Relaxed structures: Cs3TeO4Cl

In Cs3TeO4Cl, every Cs atom was replaced by Na or K. Each began in the structure of Cs3TeO4Cl, and the atoms and the lattice relaxed within its symmetry.

Cs3TeO4Cl (P-43m), relaxed in PBEsol (GPAW):
{"group": "P-43m", "cell": {"a": 6.421}, "sites": [["Cl", "1b", 0.5, 0.5, 0.5], ["Cs", "3c", 0, 0.5, 0.5], ["O", "4e", 0.165, 0.165, 0.165], ["Te", "1a", 0, 0, 0]]}

Cs3TeO4Cl (P-43m), relaxed in r2SCAN (VASP):
{"group": "P-43m", "cell": {"a": 6.489}, "sites": [["Cl", "1b", 0.5, 0.5, 0.5], ["Cs", "3c", 0, 0.5, 0.5], ["O", "4e", 0.1632, 0.1632, 0.1632], ["Te", "1a", 0, 0, 0]]}

Na3TeO4Cl (P-43m), unstable to distortion according to a learned potential, relaxed in PBEsol (GPAW):
{"group": "P-43m", "cell": {"a": 5.42}, "sites": [["Cl", "1b", 0.5, 0.5, 0.5], ["Na", "3c", 0, 0.5, 0.5], ["O", "4e", 0.1952, 0.1952, 0.1952], ["Te", "1a", 0, 0, 0]]}

Na3TeO4Cl (P-43m), unstable to distortion according to a learned potential, relaxed in r2SCAN (VASP):
{"group": "P-43m", "cell": {"a": 5.416}, "sites": [["Cl", "1b", 0.5, 0.5, 0.5], ["Na", "3c", 0, 0.5, 0.5], ["O", "4e", 0.195, 0.195, 0.195], ["Te", "1a", 0, 0, 0]]}

K3TeO4Cl (P-43m), relaxed in PBEsol (GPAW):
{"group": "P-43m", "cell": {"a": 5.889}, "sites": [["Cl", "1b", 0.5, 0.5, 0.5], ["K", "3c", 0, 0.5, 0.5], ["O", "4e", 0.1797, 0.1797, 0.1797], ["Te", "1a", 0, 0, 0]]}

K3TeO4Cl (P-43m), relaxed in r2SCAN (VASP):
{"group": "P-43m", "cell": {"a": 5.92}, "sites": [["Cl", "1b", 0.5, 0.5, 0.5], ["K", "3c", 0, 0.5, 0.5], ["O", "4e", 0.1786, 0.1786, 0.1786], ["Te", "1a", 0, 0, 0]]}
